Relaxed crystal structures

Sr3Lu2O5Br2 (I4/mmm), relaxed in HSE06:
{"group": "I4/mmm", "cell": {"a": 4.285, "c": 25.3}, "sites": [["Sr", "2a", 0, 0, 0], ["Sr", "4e", 0, 0, 0.1513], ["Lu", "4e", 0, 0, 0.4177], ["O", "2b", 0, 0, 0.5], ["O", "8g", 0, 0.5, 0.0934], ["Br", "4e", 0, 0, 0.2968]]}

Sr3Sc2O5Cl2 (I4/mmm), relaxed in HSE06:
{"group": "I4/mmm", "cell": {"a": 4.103, "c": 23.76}, "sites": [["Sr", "2a", 0, 0, 0], ["Sr", "4e", 0, 0, 0.1575], ["Sc", "4e", 0, 0, 0.4171], ["O", "2b", 0, 0, 0.5], ["O", "8g", 0, 0.5, 0.0938], ["Cl", "4e", 0, 0, 0.2956]]}

Sr3Hf2O7 (I4/mmm), relaxed in HSE06:
{"group": "I4/mmm", "cell": {"a": 4.111, "c": 20.879}, "sites": [["Sr", "2b", 0, 0, 0.5], ["Sr", "4e", 0, 0, 0.3133], ["Hf", "4e", 0, 0, 0.0998], ["O", "2a", 0, 0, 0], ["O", "8g", 0, 0.5, 0.098], ["O", "4e", 0, 0, 0.1987]]}

Cs3Sr2Cl7 (I4/mmm), relaxed in HSE06:
{"group": "I4/mmm", "cell": {"a": 5.683, "c": 28.756}, "sites": [["Cs", "2b", 0, 0, 0.5], ["Cs", "4e", 0, 0, 0.3167], ["Sr", "4e", 0, 0, 0.0999], ["Cl", "2a", 0, 0, 0], ["Cl", "8g", 0, 0.5, 0.0969], ["Cl", "4e", 0, 0, 0.1985]]}

SrO2 (Pa-3), relaxed in HSE06:
{"group": "Pa-3", "cell": {"a": 5.754}, "sites": [["Sr", "4a", 0, 0, 0], ["O", "8c", 0.4262, 0.4262, 0.4262]]}

SrCa(O2)2 (I41/a), relaxed in HSE06:
{"group": "I4_1/a", "origin": 1, "cell": {"a": 5.901, "c": 9.526}, "sites": [["Sr", "4a", 0, 0, 0], ["Ca", "4b", 0, 0, 0.5], ["O", "16f", 0.0986, 0.0757, 0.2539]]}

SrCd(O2)2 (I41/a), relaxed in HSE06:
{"group": "I4_1/a", "origin": 1, "cell": {"a": 5.73, "c": 9.898}, "sites": [["Sr", "4a", 0, 0, 0], ["Cd", "4b", 0, 0, 0.5], ["O", "16f", 0.1025, 0.0771, 0.2471]]}

SrCa(O2)2 (I-42d), relaxed in HSE06:
{"group": "I-42d", "cell": {"a": 5.906, "c": 9.523}, "sites": [["Sr", "4a", 0, 0, 0], ["Ca", "4b", 0, 0, 0.5], ["O", "16e", 0.0975, 0.0771, 0.2549]]}

Sr3Sc2O5Cl2 (Cmmm), relaxed in HSE06:
{"group": "Cmmm", "cell": {"a": 4.088, "b": 27.43, "c": 4.081}, "sites": [["Sr", "2a", 0, 0, 0], ["Sr", "4i", 0, 0.1364, 0], ["Sc", "4j", 0, 0.428, 0.5], ["O", "2c", 0.5, 0, 0.5], ["O", "4i", 0, 0.4184, 0], ["O", "4j", 0, 0.0813, 0.5], ["Cl", "4j", 0, 0.3214, 0.5]]}

Sr3Sc2O5Cl2 (I4mm), relaxed in HSE06:
{"group": "I4mm", "cell": {"a": 3.991, "c": 28.32}, "sites": [["Cl", "2a", 0, 0, 0], ["Cl", "2a", 0, 0, 0.7894], ["Sc", "2a", 0, 0, 0.1189], ["Sc", "2a", 0, 0, 0.9072], ["O", "2a", 0, 0, 0.1871], ["O", "4b", 0, 0.5, 0.1021], ["O", "4b", 0, 0.5, 0.8901], ["Sr", "2a", 0, 0, 0.552], ["Sr", "2a", 0, 0, 0.6872], ["Sr", "2a", 0, 0, 0.3415]]}
